Relaxed point defects in HfTi5C5 (C2/m)

Each is one defect in a periodic cell, named by the atoms that it adds and removes. Nearby atoms may have rearranged, and its site needn't be the most stable one. Unless it was free, the lattice is the bulk crystal's, which may come from another functional.

V in place of one Hf atom (C30Hf5Ti30V), relaxed in r2SCAN:
66
Lattice="-2.9369 6.596 -5.8984 -5.8739 0 -11.7967 -9.8128 0 -0.0032" pbc="T T T"
C -12.716 4.401 -15.674
Ti -14.704 4.402 -14.75
C -16.682 4.395 -13.828
Ti -6.954 2.185 -13.739
Ti -11.871 4.394 -13.749
C -8.768 2.191 -12.812
C -13.686 4.393 -12.816
Ti -13.724 2.175 -12.696
Ti -8.794 4.393 -12.702
C -5.874 2.117 -11.797
Hf -10.78 2.193 -11.798
C -10.78 4.395 -11.798
Hf -5.874 4.377 -11.797
Ti -12.798 0 -10.899
Ti -7.836 2.175 -10.901
Ti -12.766 4.393 -10.894
C -7.806 0 -10.816
C -12.793 2.191 -10.785
C -7.875 4.393 -10.78
Ti -9.655 0 -9.863
Ti -14.607 2.185 -9.857
C -4.911 0 -9.839
C -9.779 2.195 -9.775
Ti -9.689 4.394 -9.848
C -4.879 4.395 -9.768
Ti -6.843 0 -8.882
Ti -11.767 2.194 -8.851
Ti -6.857 4.402 -8.847
C -8.831 0 -7.931
Ti -4.034 0 -7.864
C -13.745 2.201 -7.93
Ti -8.934 2.202 -7.851
C -8.844 4.401 -7.923
Ti -4.017 4.411 -7.841
C -5.838 0 -6.921
C -10.749 2.203 -6.918
C -5.831 4.405 -6.913
Ti -10.77 0 -6.801
Ti -5.857 2.203 -6.804
Ti -10.787 4.421 -6.797
Hf -7.843 0 -5.9
C -2.937 0 -5.898
C -7.843 2.201 -5.9
Hf -2.937 2.219 -5.898
Hf -7.843 4.403 -5.9
C -2.937 4.479 -5.898
Ti -4.917 0 -4.999
Ti -9.83 2.203 -4.996
Ti -4.899 4.421 -5.002
C -9.849 0 -4.878
C -4.938 2.203 -4.882
C -9.856 4.405 -4.887
Ti -11.67 4.411 -3.959
Ti -11.653 0 -3.936
C -6.856 0 -3.869
Ti -6.753 2.202 -3.949
C -1.942 2.201 -3.87
Ti -8.843 0 -2.918
Ti -3.92 2.194 -2.949
C -10.776 0 -1.961
C -5.907 2.195 -2.024
Ti -6.032 0 -1.937
C -7.881 0 -0.984
Ti -2.889 0 -0.901
C -4.906 0 -0.002
V 0 0 0

V in place of one Ti atom (C30Hf6Ti29V), relaxed in r2SCAN:
66
Lattice="-2.9369 6.596 -5.8984 -5.8739 0 -11.7967 -9.8128 0 -0.0032" pbc="T T T"
C -12.719 4.399 -15.67
Ti -14.696 4.43 -14.748
C -16.688 4.445 -13.821
Ti -6.956 2.207 -13.746
Ti -11.864 4.398 -13.749
C -8.769 2.203 -12.814
C -13.682 4.402 -12.816
Ti -13.699 2.202 -12.7
Ti -8.793 4.394 -12.701
Hf -15.676 0.002 -11.79
C -10.778 0.002 -11.798
C -15.68 2.203 -11.797
Hf -10.774 2.201 -11.797
Hf -15.685 4.408 -11.805
C -10.775 4.4 -11.798
Ti -12.746 0.002 -10.884
Ti -7.851 2.203 -10.891
Ti -12.758 4.4 -10.894
C -7.869 0.002 -10.779
C -12.781 2.199 -10.777
C -7.874 4.402 -10.781
Ti -9.682 0.002 -9.85
Ti -14.592 2.201 -9.844
C -9.782 2.201 -9.772
Ti -9.686 4.399 -9.845
C -4.873 4.395 -9.77
C -4.866 0.002 -9.728
Ti -6.865 0.002 -8.851
Ti -11.759 2.171 -8.85
Ti -6.853 4.403 -8.848
C -8.835 0.002 -7.925
C -13.751 2.157 -7.923
Ti -8.927 2.202 -7.85
C -8.835 4.398 -7.924
V -4.109 0.001 -7.846
Ti -4.019 4.394 -7.848
C -5.819 0.002 -6.933
C -10.745 2.198 -6.918
C -5.832 4.398 -6.915
Ti -10.766 0.002 -6.813
Ti -5.856 2.206 -6.803
Ti -10.762 4.398 -6.801
Hf -7.835 0.002 -5.902
C -2.947 0.002 -5.917
Hf -12.748 2.192 -5.907
C -7.838 2.201 -5.9
C -12.743 4.397 -5.899
Hf -7.837 4.399 -5.898
Ti -4.91 0.002 -4.994
Ti -9.822 2.2 -4.996
Ti -4.914 4.397 -4.992
C -9.842 0.002 -4.886
C -4.937 2.199 -4.883
C -9.844 4.401 -4.879
Ti -11.653 0.002 -3.953
C -6.843 0.002 -3.873
Ti -6.749 2.201 -3.947
C -1.936 2.205 -3.872
Ti -11.655 4.399 -3.946
Ti -8.82 0.002 -2.95
Ti -3.916 2.197 -2.949
C -10.803 0.002 -2.025
C -5.898 2.202 -2.025
Ti -5.99 0.002 -1.948
C -7.802 0.002 -1.015
Ti -2.913 0.002 -0.903

V in place of one C atom (C29Hf6Ti30V), relaxed in r2SCAN:
66
Lattice="-2.9369 6.596 -5.8984 -5.8739 0 -11.7967 -9.8128 0 -0.0032" pbc="T T T"
Ti -17.559 4.463 -15.717
C -12.716 4.444 -15.636
Ti -14.717 4.344 -14.694
Ti -7.089 2.297 -13.777
C -6.89 4.415 -13.772
C -11.812 2.249 -13.742
Ti -11.848 4.461 -13.711
C -8.802 2.226 -12.755
C -13.701 4.377 -12.79
V -13.505 2.293 -12.689
Ti -8.811 4.434 -12.647
C -10.787 0.033 -11.755
Hf -5.879 0.04 -11.763
C -10.783 4.431 -11.756
Hf -5.88 4.418 -11.757
Hf -10.786 2.226 -11.748
C -5.887 6.581 -11.748
Ti -12.784 0.063 -10.863
Ti -12.803 4.357 -10.898
Ti -7.98 2.22 -10.772
C -7.882 0.06 -10.74
C -12.791 2.217 -10.743
C -7.865 4.413 -10.741
Ti -9.725 0.017 -9.791
Ti -9.668 4.386 -9.817
C -4.894 0.066 -9.736
Ti -14.564 2.218 -9.713
C -9.781 2.225 -9.739
C -4.899 4.393 -9.732
Ti -6.859 0.047 -8.812
Ti -11.763 2.27 -8.808
Ti -6.859 4.419 -8.814
Ti -11.776 5.697 -8.81
C -8.858 0.032 -7.87
C -3.94 2.225 -7.878
C -8.852 4.433 -7.875
Ti -4.027 0.014 -7.793
Ti -8.938 2.216 -7.792
Ti -4.079 4.381 -7.773
C -5.844 0.033 -6.859
C -10.768 2.221 -6.887
C -5.862 4.442 -6.862
Ti -10.773 0.006 -6.764
Ti -5.877 2.22 -6.747
Ti -10.751 4.388 -6.72
C -7.848 2.24 -5.864
Hf -2.949 2.219 -5.853
Hf -7.858 4.445 -5.86
C -2.95 4.474 -5.858
Hf -7.86 0.034 -5.832
Ti -9.874 2.281 -4.999
Ti -4.92 0.026 -4.95
Ti -4.93 4.452 -4.949
C -9.832 0.031 -4.78
C -4.94 2.229 -4.846
C -9.859 4.442 -4.823
Ti -11.65 0.019 -3.911
Ti -6.733 2.306 -3.935
C -6.947 0.037 -3.788
C -1.989 2.243 -3.832
Ti -3.971 2.242 -2.918
Ti -8.822 1.045 -2.835
C -10.732 0.078 -2.009
Ti -6.013 0.025 -1.919
C -7.856 0.111 -1.028
Ti -2.943 0.052 -0.848
